Relaxed surfaces of Nd4Se5Te (I-4)

Miller indices refer to the conventional cell with roughly a = 8.9 Å, c = 27.2 Å. A slab's termination, or an adsorbate's site, needn't be the most stable one. Unless it was free, the lattice is the bulk crystal's, which may come from another functional.

A (211) slab (48 Nd, 60 Se and 12 Te atoms), relaxed in r2SCAN+rVV10 with the first 47 atoms held:
120
Lattice="14.9946 0 0 6.9841 18.3361 0 0 0 28.8438" pbc="T T F"
Se 10.46 4.862 12.027
Se 13.803 14.01 12.013
Se 8.321 12.211 12.317
Se 9.846 0.716 12.415
Nd 10.375 17.634 12.608
Nd 14.306 11.152 12.678
Nd 16.28 6.577 12.831
Nd 15.616 2.387 13.028
Se 13.774 5.004 13.016
Se 20.112 14.064 13.012
Te 17.402 11.791 13.052
Te 6.223 5.075 13.165
Nd 19.373 17.113 13.296
Se 7.282 17.718 13.28
Te 3.837 8.405 13.365
Te 16.495 15.768 13.489
Nd 5.644 11.2 13.613
Se 2.838 4.178 13.665
Nd 11.604 2.886 13.927
Nd 9.761 10.156 14.044
Nd 7.659 14.923 14.168
Nd 8.992 6.197 14.266
Se 13.082 17.578 14.269
Se 14.567 8.72 14.4
Se 7.204 8.787 14.381
Se 10.612 15.224 14.374
Nd 5.456 2.329 14.587
Se 8.514 2.938 14.661
Se 11.933 12.094 14.661
Se 2.832 1.065 14.93
Nd 13.665 14.704 14.902
Se 11.291 7.865 15.117
Nd 8.899 0.061 15.368
Nd 17.868 13.816 15.467
Se 14.281 2.885 15.618
Nd 17.074 9.697 15.568
Se 11.784 0.489 15.673
Se 15.186 12.24 15.685
Se 7.751 12.279 15.678
Nd 13.591 6.006 15.791
Se 16.473 6.442 15.973
Se 20.114 15.63 15.986
Se 10.991 4.644 16.276
Se 4.506 11.484 16.374
Nd 1.982 3.584 16.637
Nd 13.045 10.066 16.567
Nd 10.94 17.346 16.791
Se 10.179 8.924 8.001
Se 7.6 12.634 8.173
Te 15.646 16.73 8.888
Se 12.699 6.681 9.041
Se 11.387 12.541 8.971
Se 10.45 3.052 9.087
Nd 13.746 14.072 9.189
Nd 12.832 9.656 9.299
Te 6.866 5.225 9.356
Nd 9.851 6.455 9.406
Se 15.18 11.607 9.561
Nd 8.931 10.737 9.731
Nd 10.886 0.333 9.795
Se 19.695 16.345 10.165
Se 3.416 6.879 10.311
Nd 6.339 13.629 10.35
Nd 13.009 4.287 10.361
Se 11.849 16.219 10.42
Nd 7.157 17.784 10.444
Se 15.925 4.369 10.593
Se 5.646 10.513 10.636
Se 2.303 1.28 10.732
Nd 17.624 9.717 10.685
Nd 3.845 4.034 10.937
Se 15.022 8.6 11.095
Se 8.566 15.422 11.139
Nd 8.177 3.172 11.376
Nd 6.114 7.647 11.419
Se 13.137 1.456 11.571
Nd 14.288 17.182 11.616
Se 5.725 1.544 11.658
Se 9.05 8.074 11.684
Se 11.575 10.482 11.707
Nd 10.913 13.594 11.748
Se 8.422 15.823 16.886
Te 5.008 4.21 16.997
Nd 10.267 13.171 17.044
Nd 6.973 9.646 17.159
Te 15.95 15.877 17.168
Te 4.221 8.062 17.349
Se 9.907 10.104 17.294
Te 6.501 0.781 17.382
Se 12.542 15.063 17.527
Nd 8.138 3.487 17.725
Se 7.814 6.582 17.705
Nd 12.429 2.435 17.773
Nd 10.525 7.405 17.807
Nd 6.208 13.523 18.118
Se 2.077 1.146 18.312
Se 13.267 7.657 18.344
Se 15.853 10.046 18.302
Nd 18.751 16.785 18.312
Se 9.897 1.279 18.422
Se 14.43 4.538 18.613
Nd 15.124 13.15 18.613
Se 18.14 13.543 18.65
Nd 16.278 7.152 18.825
Se 12.42 11.921 18.8
Nd 18.65 10.577 19.213
Nd 4.709 2.063 19.467
Nd 5.254 6.111 19.52
Nd 8.147 16.753 19.492
Se 6.447 11.026 19.6
Se 13.674 0.629 19.654
Se 9.041 13.872 19.683
Se 2.817 4.45 19.849
Se 11.037 17.387 20.037
Se 20.642 15.53 20.09
Nd 15.604 2.627 20.17
Nd 11.845 14.532 20.256
Se 6.832 3.79 20.356
Te 3.294 8.059 21.109
Te 14.61 14.325 21.335

A (211) slab (80 Nd, 100 Se and 20 Te atoms), relaxed in r2SCAN+rVV10 with the first 47 atoms held:
200
Lattice="14.9946 0 0 6.9841 18.3361 0 0 0 36.7623" pbc="T T F"
Se 16.473 6.442 15.973
Se 20.114 15.63 15.986
Se 10.991 4.644 16.276
Se 4.506 11.484 16.374
Nd 1.982 3.584 16.637
Nd 13.045 10.066 16.567
Nd 10.94 17.346 16.791
Te 5.078 4.223 17.011
Se 7.788 6.497 16.971
Nd 10.276 13.155 16.987
Se 8.433 15.772 16.975
Te 15.878 15.843 17.125
Se 9.952 10.15 17.239
Te 6.507 0.838 17.324
Nd 7.049 9.546 17.255
Te 4.17 8.2 17.448
Nd 8.314 3.632 17.573
Se 12.493 14.947 17.624
Nd 6.264 13.654 17.887
Nd 12.432 2.588 18.003
Nd 10.329 7.355 18.127
Se 15.752 10.01 18.228
Nd 18.647 16.965 18.225
Se 9.874 1.219 18.34
Se 13.282 7.656 18.333
Se 2.243 1.152 18.359
Nd 15.11 13.097 18.546
Se 14.603 4.526 18.62
Se 18.168 13.707 18.62
Nd 16.335 7.136 18.861
Se 12.486 11.833 18.889
Se 13.961 0.297 19.076
Nd 18.553 10.83 19.327
Nd 5.544 6.248 19.426
Nd 4.75 2.13 19.527
Se 2.861 4.672 19.645
Se 10.422 4.711 19.638
Se 6.444 11.257 19.633
Se 8.941 13.654 19.577
Nd 8.251 16.774 19.75
Se 7.79 8.062 19.945
Se 11.133 17.21 19.932
Se 20.645 15.412 20.235
Se 7.176 3.916 20.334
Nd 15.715 2.498 20.527
Nd 11.636 14.352 20.597
Nd 13.61 9.778 20.75
Se 10.165 8.957 7.983
Se 7.586 12.677 8.217
Te 15.72 16.669 8.9
Se 12.673 6.684 9.027
Se 11.433 12.55 8.99
Se 10.453 3.093 9.104
Te 6.858 5.268 9.313
Nd 12.807 9.66 9.264
Nd 13.831 14.04 9.264
Nd 9.83 6.498 9.416
Se 15.215 11.541 9.536
Nd 8.947 10.769 9.74
Nd 10.91 0.362 9.794
Se 19.716 16.352 10.204
Se 3.396 6.87 10.265
Nd 12.96 4.327 10.432
Nd 6.341 13.675 10.394
Se 11.943 16.153 10.421
Se 15.913 4.373 10.581
Nd 17.596 9.693 10.64
Se 5.59 10.532 10.61
Nd 7.159 17.792 10.649
Se 2.327 1.287 10.736
Nd 3.897 4.029 10.917
Se 14.974 8.562 11.067
Se 8.616 15.44 11.196
Nd 8.218 3.229 11.341
Nd 6.061 7.674 11.402
Se 5.77 1.538 11.597
Se 13.128 1.479 11.599
Se 8.976 8.157 11.635
Nd 14.37 17.188 11.624
Se 11.561 10.475 11.702
Nd 10.974 13.57 11.787
Se 10.478 4.931 12.099
Se 13.912 13.93 12.115
Se 9.727 0.752 12.332
Se 8.295 12.255 12.338
Nd 10.55 17.646 12.521
Nd 16.258 6.529 12.669
Nd 14.302 11.041 12.655
Nd 15.682 2.486 12.976
Te 17.383 11.763 12.959
Se 13.73 4.997 13.13
Te 6.243 5.106 13.097
Se 20.047 14.062 13.08
Nd 19.358 17.024 13.288
Te 3.757 8.369 13.405
Nd 5.576 11.166 13.544
Te 16.499 15.767 13.484
Se 7.246 17.742 13.509
Se 2.948 4.191 13.673
Nd 11.614 2.896 13.952
Nd 9.711 10.174 14.03
Nd 8.942 6.257 14.23
Nd 7.687 14.897 14.164
Se 13.105 17.574 14.283
Se 7.148 8.806 14.392
Se 10.636 15.234 14.361
Nd 5.502 2.357 14.508
Se 14.543 8.704 14.469
Se 8.529 2.951 14.653
Se 11.924 12.089 14.682
Se 2.904 1.065 14.898
Nd 13.662 14.685 14.944
Se 11.261 7.872 15.122
Nd 8.879 0.074 15.364
Nd 17.878 13.785 15.448
Se 11.77 0.462 15.618
Se 14.29 2.853 15.63
Nd 17.053 9.694 15.562
Se 15.211 12.243 15.694
Se 7.741 12.281 15.694
Nd 13.601 6.019 15.819
Nd 12.958 5.601 20.849
Se 11.073 8.239 20.922
Te 14.73 14.996 20.995
Se 17.452 17.249 20.951
Te 3.536 8.268 21.091
Nd 9.734 1.906 21.209
Se 12.627 2.581 21.198
Te 16.152 11.601 21.284
Te 6.859 0.635 21.492
Nd 17.978 14.381 21.517
Se 15.154 7.398 21.566
Nd 8.945 6.083 21.795
Nd 7.123 13.377 21.971
Nd 6.271 9.336 22.137
Nd 20.004 18.087 22.068
Se 3.479 2.472 22.225
Se 0.991 0.102 22.269
Se 4.561 11.907 22.289
Se 11.89 11.948 22.378
Nd 2.834 5.513 22.505
Se 9.297 15.295 22.631
Se 5.871 6.18 22.664
Se 15.173 4.295 22.805
Se 8.611 10.986 22.833
Nd 11.059 17.893 22.8
Nd 6.3 3.286 23.38
Se 11.621 6.092 23.409
Se 9.193 3.645 23.537
Nd 14.41 12.909 23.514
Nd 15.24 16.966 23.513
Se 20.104 15.499 23.639
Nd 10.938 9.224 23.714
Se 12.564 15.483 23.682
Se 13.806 9.644 23.934
Se 10.477 0.471 23.994
Se 16.869 14.582 24.242
Nd 14.308 6.79 24.427
Se 8.272 7.872 24.431
Nd 1.303 2.233 24.636
Nd 10.526 13.454 24.697
Se 13.802 0.692 24.784
Te 17.337 7.412 24.919
Nd 7.624 16.412 24.995
Nd 19.344 12.815 25.072
Se 7.308 13.343 25.149
Te 6.351 0.749 25.163
Te 3.849 3.995 25.328
Te 16.554 11.236 25.276
Se 9.893 18.306 25.439
Nd 9.805 5.609 25.624
Nd 7.894 10.636 25.596
Nd 5.504 6.712 25.71
Se 5.161 9.833 25.711
Nd 18.575 16.73 26.073
Se 14.417 4.386 26.157
Se 10.623 10.898 26.239
Nd 9.139 1.693 26.269
Se 7.276 4.449 26.317
Se 13.227 13.262 26.274
Se 11.798 7.737 26.454
Nd 12.521 16.425 26.639
Se 15.521 16.669 26.625
Nd 13.628 10.335 26.783
Se 9.784 15.21 26.836
Nd 16.044 13.739 27.144
Nd 13.498 1.672 27.376
Nd 2.027 5.288 27.385
Nd 17.605 9.319 27.465
Se 18.832 14.202 27.505
Se 11.035 3.842 27.561
Se 21.399 17.121 27.618
Se 15.17 7.674 27.863
Se 11.03 0.409 28.034
Se 1.363 2.327 27.973
Nd 12.971 5.858 28.037
Nd 9.193 17.853 28.193
Se 4.17 6.989 28.303
Te 15.646 11.267 29.059
Te 11.954 17.668 29.306

A (310) slab (64 Nd, 80 Se and 16 Te atoms), relaxed in r2SCAN+rVV10 with the first 77 atoms held:
160
Lattice="19.6211 0 0 -0.7844 19.6055 0 0 0 28.769" pbc="T T F"
Nd 16.672 1.389 12.001
Se 10.775 3.155 12.147
Nd 4.119 3.849 12.08
Nd 3.225 7.948 12.127
Se 16.844 9.52 12.128
Nd 16.767 17.053 12.078
Nd 10.45 10.256 12.172
Nd 9.392 14.369 12.155
Se 3.457 16.093 12.166
Se 18.004 4.029 12.334
Se 11.369 7.366 12.264
Se 4.652 10.501 12.342
Se 17.673 13.872 12.322
Te 11.092 17.055 12.328
Se 4.915 0.622 12.356
Nd 12.475 0.731 12.431
Nd 18.605 7.111 12.431
Te 9.221 0.001 12.534
Se 5.776 6.45 12.541
Se 15.549 6.388 12.528
Se 11.884 12.778 12.506
Se 2.145 12.91 12.52
Se 18.365 19.496 12.598
Se 1.462 5.448 12.734
Nd -0.35 11.382 12.735
Se 7.78 11.94 12.696
Nd 5.82 17.801 12.707
Nd 1.667 18.694 12.691
Se 14.181 18.735 12.715
Nd 8.992 5.672 12.784
Nd 15.14 12.111 12.782
Nd 12.965 4.951 12.861
Te 6.958 3.306 13.42
Se 13.334 9.922 13.523
Se -0.05 16.425 13.558
Nd 0.551 2.615 13.846
Nd 6.827 9.148 13.846
Se 14.373 2.567 14.133
Se 7.34 15.681 14.169
Te 0.985 9.045 14.272
Nd 2.388 15.113 14.831
Nd 3.267 11.172 14.908
Nd 9.456 17.572 14.909
Nd 9.346 2.066 14.957
Se 3.344 3.639 14.957
Nd 16.572 4.374 15.001
Nd 15.514 8.487 14.985
Se 9.579 10.211 14.996
Se 16.113 16.879 14.977
Se 17.49 1.485 15.094
Se 10.773 4.62 15.172
Se 4.173 7.99 15.151
Te 17.213 11.174 15.158
Se 10.252 14.346 15.186
Se 3.72 17.753 15.164
Nd 5.105 1.229 15.261
Se 18.005 6.896 15.336
Se 8.267 7.028 15.349
Nd 17.813 14.455 15.261
Se 2.05 0.506 15.358
Se 11.898 0.568 15.37
Se 4.865 13.614 15.428
Te 14.558 13.725 15.364
Se 13.901 6.058 15.525
Nd 11.941 11.92 15.536
Nd 7.789 12.812 15.52
Se 0.681 12.853 15.544
Nd 5.772 5.5 15.564
Nd 1.64 6.23 15.612
Se 6.799 19.171 15.564
Nd 14.329 19.396 15.614
Nd 18.302 18.675 15.691
Te 12.295 17.03 16.249
Se 19.456 4.04 16.353
Se 6.071 10.543 16.388
Nd 12.949 3.266 16.676
Nd 5.888 16.339 16.676
Te 14.009 14.902 7.683
Se 15.56 7.794 8.547
Se 2.161 14.306 8.601
Se 4.85 8.983 9.248
Se 5.327 13.048 9.155
Se 17.616 2.59 9.318
Se 10.513 15.436 9.277
Se 11.927 0.154 9.432
Te 5.735 3.258 9.372
Nd 17.651 9.598 9.394
Nd 16.454 13.993 9.447
Se 5.894 18.488 9.45
Nd 11.553 3.144 9.507
Nd 10.608 7.333 9.541
Se 11.859 9.861 9.471
Nd 4.445 15.847 9.532
Nd 4.4 0.55 9.597
Se 8.984 5.011 9.637
Se 12.96 5.692 9.605
Se 18.503 6.555 9.607
Se 18.953 12.284 9.618
Nd 12.29 12.933 9.605
Se 17.905 16.466 9.556
Te 3.054 5.804 9.687
Nd 6.112 6.421 9.668
Nd 12.812 17 9.706
Se 1.845 17.929 9.807
Nd 15.991 5.048 9.885
Se 15.006 11.418 9.883
Nd 2.86 11.804 9.893
Se 9.459 12.181 9.877
Nd 8.862 17.786 10.032
Nd 0.334 4.127 10.131
Nd 6.814 10.964 10.188
Te 0.915 9.262 10.546
Se 14.177 2.747 10.786
Nd 14.106 8.598 10.834
Nd 0.58 15.119 10.773
Se 7.109 15.7 10.894
Se 8.248 8.377 11.178
Se 1.98 1.968 11.291
Te 14.364 15.05 11.55
Se 0.187 16.301 16.884
Se 13.357 9.753 16.978
Te 7.151 3.258 17.154
Nd 8.522 9.125 17.431
Nd 2.116 2.479 17.546
Nd 15.556 11.722 17.656
Nd 9.536 5.25 17.761
Nd 14.618 15.804 17.812
Se 8.769 17.474 17.843
Se 3.259 15.141 17.946
Nd 2.554 18.086 17.926
Se 10.201 1.918 18.042
Se 15.796 4.633 17.954
Te 3.63 5.219 18.036
Nd 4.116 8.314 18.007
Se 9.743 11.847 18.009
Se 16.155 18.264 18.022
Se 4.591 1.105 18.109
Se 14.339 1.155 18.052
Nd 17.989 6.444 18.088
Se 2.732 11.095 18.098
Nd 4.929 12.856 18.146
Nd 10.417 14.996 18.074
Nd 13.751 6.906 18.168
Se 7.402 14.223 18.179
Nd 7.621 0.339 18.28
Te 1.014 7.838 18.345
Se 16.209 8.677 18.25
Se 17.226 14.121 18.289
Nd 11.254 19.151 18.289
Nd 0.774 13.711 18.412
Se 6.769 7.102 18.465
Se 13.125 13.119 18.65
Se 0.08 19.589 18.691
Se 10.735 7.984 18.913
Se 12.086 4.772 19.005
Se 5.229 17.739 19.136
Nd 11.854 10.596 19.184
Nd 18.427 17.047 19.277
Te 12.327 16.646 19.978
Se 0.491 15.339 20.662
